Relaxed surfaces of Li4NbO4 (I4/m)

Miller indices refer to the conventional cell with roughly a = 7.8 Å, c = 3.3 Å. A slab's termination, or an adsorbate's site, needn't be the most stable one. Unless it was free, the lattice is the bulk crystal's, which may come from another functional.

A (101) slab (16 Li, 4 Nb and 16 O atoms), relaxed in r2SCAN with the first 16 atoms held:
36
Lattice="5.6398 0 0 0.4728 5.6199 0 0 0 25.7964" pbc="T T F"
O 3.509 4.052 10.673
Li 2.153 0.264 10.925
O 0.362 3.016 11.158
Nb 5.167 4.751 11.397
O 3.86 0.865 11.636
Li 2.068 3.618 11.869
O 1.186 5.449 12.121
Li 5.61 1.604 12.401
Li 3.306 1.408 13.395
O 2.563 3.183 13.675
Li 1.68 5.014 13.927
O 5.056 2.147 14.16
Nb 4.221 3.881 14.399
O 3.387 5.616 14.639
Li 1.123 2.748 14.872
O 5.88 4.579 15.124
Li 5.285 3.287 7.503
O 4.517 4.986 7.733
Li 3.195 1.052 7.982
O 1.293 3.951 8.191
O 4.857 1.781 8.549
Nb 6.07 5.571 8.679
Li 3.024 4.475 8.819
O 1.698 0.748 9.073
Li 0.963 2.499 9.395
Li 4.266 2.29 10.381
Li 4.649 0.722 15.415
Li 2.313 0.513 16.401
O 1.578 2.264 16.723
Li 0.725 4.157 16.977
Nb 3.318 3.061 17.117
O 4.059 1.231 17.248
O 2.456 4.681 17.606
Li 5.721 1.96 17.814
O 4.872 3.646 18.063
Li 4.104 5.345 18.294

A (001) slab (28 Li, 7 Nb and 28 O atoms), relaxed in r2SCAN:
63
Lattice="7.6342 0 0 0 7.6342 0 0 0 24.5772" pbc="T T F"
O 5.805 0.638 7.324
O 0.638 1.83 7.324
O 6.996 5.805 7.324
O 1.83 6.996 7.324
Nb 0 0 7.426
Li 2.457 1.151 7.387
Li 6.483 2.457 7.387
Li 1.151 5.177 7.387
Li 5.177 6.483 7.387
Li 5.013 1.262 8.943
O 3.209 1.996 8.937
Li 1.262 2.621 8.943
O 5.638 3.209 8.937
O 1.996 4.425 8.937
Li 6.373 5.013 8.943
O 4.425 5.638 8.937
Li 2.621 6.373 8.943
Nb 3.817 3.817 9.218
Nb 0 0 10.357
O 5.807 0.61 10.627
Li 2.536 1.201 10.645
O 0.61 1.827 10.627
Li 6.434 2.536 10.645
Li 1.201 5.098 10.645
O 7.024 5.807 10.627
Li 5.098 6.434 10.645
O 1.827 7.024 10.627
Li 5.043 1.239 12.289
O 3.212 1.967 12.289
Li 1.239 2.592 12.289
O 5.667 3.212 12.289
Nb 3.817 3.817 12.289
O 1.967 4.422 12.289
Li 6.395 5.043 12.289
O 4.422 5.667 12.289
Li 2.592 6.395 12.289
Li 2.536 1.201 13.932
Li 6.434 2.536 13.932
Li 1.201 5.098 13.932
Li 5.098 6.434 13.932
O 5.807 0.61 13.95
O 0.61 1.827 13.95
O 7.024 5.807 13.95
O 1.827 7.024 13.95
Nb 0 0 14.22
Nb 3.817 3.817 15.359
Li 5.013 1.262 15.634
O 3.209 1.996 15.64
Li 1.262 2.621 15.634
O 5.638 3.209 15.64
O 1.996 4.425 15.64
Li 6.373 5.013 15.634
O 4.425 5.638 15.64
Li 2.621 6.373 15.634
Nb 0 0 17.152
Li 2.457 1.151 17.19
Li 6.483 2.457 17.19
Li 1.151 5.177 17.19
Li 5.177 6.483 17.19
O 5.805 0.638 17.253
O 0.638 1.83 17.253
O 6.996 5.805 17.253
O 1.83 6.996 17.253
